Relaxed structures from a DFT study of gaseous CHClBr; name: bromochloromethyl radical

They can include metastable forms and fragments. An ion may have rearranged or come apart. Learned potentials proposed many of the starting structures.

The neutral form of CHClBr (1 Br, 1 C, 1 Cl and 1 H atoms, doublet), relaxed in ωB97X-D3(BJ):
4
pbc="F F F"
C -0.145 0.142 0.09
H -1.019 -0.041 0.698
Cl -0.341 0.2 -1.586
Br 1.504 -0.302 0.797

The cation of CHClBr (1 Br, 1 C, 1 Cl and 1 H atoms, charge +1, singlet), relaxed in ωB97X-D3(BJ):
4
pbc="F F F"
C -0.118 0.021 0.049
H -0.978 0.144 0.709
Cl -0.354 0.195 -1.541
Br 1.45 -0.359 0.783

The anion of CHClBr (1 Br, 1 C, 1 Cl and 1 H atoms, charge -1, singlet), relaxed in ωB97X-D3(BJ):
4
pbc="F F F"
C -0.535 -0.079 0.275
H -0.248 -1.092 -0.05
Cl -0.481 0.772 -1.387
Br 1.264 0.398 1.162
